Relaxed crystal structures

W(PO4)N (Cc), relaxed in r2SCAN:
{"group": "Cc", "cell": {"a": 7.419, "b": 7.25, "c": 7.697, "beta": 120.57}, "sites": [["W", "4a", 0.005, 0.5131, 0.036], ["P", "4a", 0.0057, 0.1259, 0.2544], ["N", "4a", 0.0045, 0.5834, 0.2459], ["O", "4a", 0.0092, 0.2488, 0.0916], ["O", "4a", 0.0012, 0.2422, 0.4186], ["O", "4a", 0.1976, 1.0024, 0.3487], ["O", "4a", 0.8106, 1.0054, 0.1475]]}

W(PO4)N (Pmc21), relaxed in r2SCAN:
{"group": "Pmc2_1", "cell": {"a": 6.262, "b": 5.674, "c": 5.187}, "sites": [["W", "2a", 0, 0.2392, 0], ["P", "2b", 0.5, 0.3784, 0.1239], ["O", "2a", 0, 0.0198, 0.3138], ["O", "2a", 0, 0.472, 0.7701], ["O", "4c", 0.3008, 0.2203, 0.0549], ["N", "2b", 0.5, 0.4108, 0.4256]]}

W(PO4)N (P4mm), relaxed in r2SCAN:
{"group": "P4mm", "cell": {"a": 6.386, "c": 4.14}, "sites": [["W", "1a", 0, 0, 0], ["W", "1b", 0.5, 0.5, 0.4164], ["P", "2c", 0.5, 0, 0.1384], ["O", "4e", 0.3051, 0, 0.9218], ["O", "4f", 0.1949, 0.5, 0.3523], ["N", "1a", 0, 0, 0.4089], ["N", "1b", 0.5, 0.5, 0.8266]]}

W(PO4)N (Cmc21), relaxed in r2SCAN:
{"group": "Cmc2_1", "cell": {"a": 6.279, "b": 12.097, "c": 5.295}, "sites": [["W", "4a", 0, 0.1066, 0], ["P", "4a", 0, 0.2978, 0.4632], ["O", "4a", 0, 0.213, 0.6695], ["O", "4a", 0, 0.2494, 0.1967], ["O", "8b", 0.1942, 0.3761, 0.4858], ["N", "4a", 0, 0.0117, 0.2481]]}

W(PO4)N (Cmc21), relaxed in PBEsol:
{"group": "Cmc2_1", "cell": {"a": 6.284, "b": 12.124, "c": 5.297}, "sites": [["W", "4a", 0, 0.1065, 0], ["P", "4a", 0, 0.2975, 0.4671], ["O", "4a", 0, 0.2134, 0.6767], ["O", "4a", 0, 0.2485, 0.2006], ["O", "8b", 0.1947, 0.3764, 0.4894], ["N", "4a", 0, 0.0103, 0.2493]]}

Mo(PO4)N (Cmc21), relaxed in r2SCAN:
{"group": "Cmc2_1", "cell": {"a": 6.307, "b": 12.002, "c": 5.297}, "sites": [["Mo", "4a", 0, 0.109, 0], ["P", "4a", 0, 0.2996, 0.4537], ["O", "4a", 0, 0.2117, 0.6535], ["O", "4a", 0, 0.253, 0.1832], ["O", "8b", 0.194, 0.3779, 0.4781], ["N", "4a", 0, 0.0155, 0.2405]]}
